Relaxed structures: Pbcn W2C(010) on Cmc21 Si2N2O(110)

1 cell of W2C(010) on 1 of Si2N2O(110), with [100] along [001]; the film is strained by +3.1% and +0.4% in the plane and −1.8% along its normal. The learned potential PET-MAD placed the film on the substrate, for up to three pairs of terminations. DFT then relaxed up to 6 Å on each side of the interface, with the rest of the substrate held and the rest of the film rigid, and the same atoms of each slab alone.

The interface (8 C, 16 N, 8 O, 16 Si and 16 W atoms), relaxed in r2SCAN+rVV10:
64
Lattice="4.8488 0 0 0 5.2174 0 0 0 43.2" pbc="T T F"
N 0.728 2.259 6.913
Si 2.231 2.621 7.329
O 2.815 4.103 7.439
N 3.181 1.462 8.071
Si 0.028 1.683 8.313
Si 2.426 0.007 8.592
N 0.745 0.19 8.88
O 0.22 2.77 9.547
Si 4.846 4.314 9.998
N 3.168 4.71 10.056
N 0.747 4.506 11.536
Si 2.42 4.879 11.6
O 2.679 1.174 12.13
N 3.174 3.775 12.691
Si 4.848 4.005 13.007
Si 2.423 2.328 13.245
N 0.749 2.558 13.561
O 0.255 5.16 14.121
Si 4.848 1.455 14.656
N 3.174 1.84 14.722
N 0.749 1.605 16.198
Si 2.423 1.991 16.264
O 2.679 3.503 16.799
N 3.174 0.887 17.359
Si 4.848 1.118 17.675
Si 2.423 4.658 17.913
N 0.749 4.888 18.229
O 0.255 2.272 18.79
Si 4.847 3.785 19.319
N 3.174 4.177 19.395
N 0.751 3.921 20.857
Si 2.43 4.266 20.949
O 2.74 0.495 21.608
N 3.175 3.111 21.988
Si 4.843 3.345 22.291
Si 2.439 1.711 22.645
N 0.737 1.889 22.81
O 0.203 4.464 23.455
Si 0.05 0.783 23.984
N 3.206 1.317 24.172
C 2.977 4.064 25.778
W 1.947 0.573 25.856
W 4.067 2.361 25.914
C 0.595 1.456 27.226
W 1.79 3.196 27.302
W 4.253 4.915 27.292
W 1.84 0.583 28.747
W 4.185 2.323 28.756
C 0.591 4.065 28.807
C 3.009 1.454 30.297
W 1.777 3.18 30.271
W 4.247 4.949 30.272
C 3.014 4.064 31.741
W 1.766 0.575 31.769
W 4.259 2.333 31.769
W 1.826 3.19 33.25
W 4.201 4.938 33.249
C 0.588 1.456 33.258
W 1.804 0.559 34.744
W 4.225 2.343 34.749
C 0.587 4.063 34.768
W 2.024 3.148 36.037
W 3.997 4.97 36.039
C 3.013 1.454 36.331

The strained slab of Pbcn W2C(010) alone (8 C and 16 W atoms), relaxed in r2SCAN+rVV10:
24
Lattice="4.8488 0 0 0 5.2174 0 0 0 24" pbc="T T F"
C 2.996 4.061 6.641
W 2.056 0.572 6.927
W 3.937 2.334 6.926
C 0.572 1.454 8.183
W 1.818 3.155 8.284
W 4.176 4.969 8.283
W 1.789 0.567 9.746
W 4.203 2.341 9.745
C 0.572 4.062 9.744
W 1.774 3.18 11.238
W 4.219 4.945 11.238
C 2.996 1.454 11.274
W 1.749 0.574 12.746
W 4.242 2.332 12.746
C 2.997 4.063 12.718
C 0.571 1.455 14.235
W 1.809 3.189 14.227
W 4.184 4.937 14.226
W 1.787 0.558 15.721
W 4.208 2.342 15.726
C 0.57 4.062 15.745
W 2.007 3.148 17.014
W 3.979 4.969 17.016
C 2.995 1.453 17.308

The interface (8 C, 16 N, 8 O, 16 Si and 16 W atoms), relaxed in r2SCAN+rVV10:
64
Lattice="4.8488 0 0 0 5.2174 0 0 0 43.2" pbc="T T F"
N 0.728 2.259 6.966
Si 2.231 2.621 7.382
O 2.815 4.103 7.492
N 3.181 1.462 8.124
Si 0.028 1.683 8.366
Si 2.426 0.007 8.645
N 0.745 0.19 8.933
O 0.22 2.77 9.6
Si 4.846 4.314 10.051
N 3.168 4.71 10.109
N 0.747 4.506 11.59
Si 2.42 4.879 11.653
O 2.679 1.174 12.184
N 3.174 3.775 12.744
Si 4.848 4.005 13.06
Si 2.423 2.328 13.298
N 0.749 2.558 13.614
O 0.255 5.16 14.174
Si 4.848 1.455 14.71
N 3.174 1.84 14.775
N 0.749 1.605 16.252
Si 2.423 1.991 16.317
O 2.679 3.503 16.852
N 3.174 0.887 17.412
Si 4.848 1.118 17.728
Si 2.423 4.658 17.966
N 0.749 4.888 18.282
O 0.255 2.272 18.843
Si 4.845 3.783 19.38
N 3.171 4.158 19.435
N 0.743 3.943 20.932
Si 2.421 4.341 20.972
O 2.663 0.657 21.435
N 3.171 3.248 22.073
Si 4.848 3.412 22.399
Si 2.426 1.78 22.588
N 0.757 1.964 22.932
O 0.273 4.518 23.594
N 3.222 1.297 23.999
Si 0.022 0.893 24.081
C 1.678 3.01 25.89
W 2.871 1.402 25.955
W 0.462 4.627 26.051
W 0.365 2.1 27.329
W 3.002 3.913 27.281
C 1.683 0.404 27.351
W 2.823 1.274 28.921
C 4.096 3.011 28.862
W 0.536 4.75 28.908
C 4.098 0.394 30.331
W 0.505 2.135 30.321
W 2.844 3.87 30.329
W 2.93 1.279 31.866
C 1.671 3.014 31.87
W 0.415 4.75 31.863
C 1.671 0.406 33.315
W 0.406 2.15 33.301
W 2.934 3.88 33.303
W 2.772 1.313 34.891
C 4.094 3.016 34.869
W 0.567 4.718 34.889
W 0.525 1.964 36.063
W 2.807 4.066 36.062
C 4.095 0.403 36.381

The strained slab of Pbcn W2C(010) alone (8 C and 16 W atoms), relaxed in r2SCAN+rVV10:
24
Lattice="4.8488 0 0 0 5.2174 0 0 0 24" pbc="T T F"
C 1.661 2.855 6.707
W 2.953 1.294 7.032
W 0.369 4.416 7.032
C 1.661 0.246 8.193
W 0.352 1.958 8.186
W 2.971 3.75 8.186
C 4.086 2.854 9.747
W 2.796 1.096 9.791
W 0.526 4.613 9.791
C 4.085 0.246 11.221
W 0.479 1.999 11.236
W 2.844 3.71 11.236
W 2.92 1.119 12.763
C 1.661 2.854 12.766
W 0.405 4.591 12.76
C 1.661 0.247 14.212
W 0.396 1.99 14.198
W 2.924 3.72 14.199
W 2.763 1.154 15.788
C 4.084 2.856 15.765
W 0.557 4.558 15.786
W 0.515 1.804 16.959
W 2.797 3.906 16.958
C 4.085 0.243 17.278
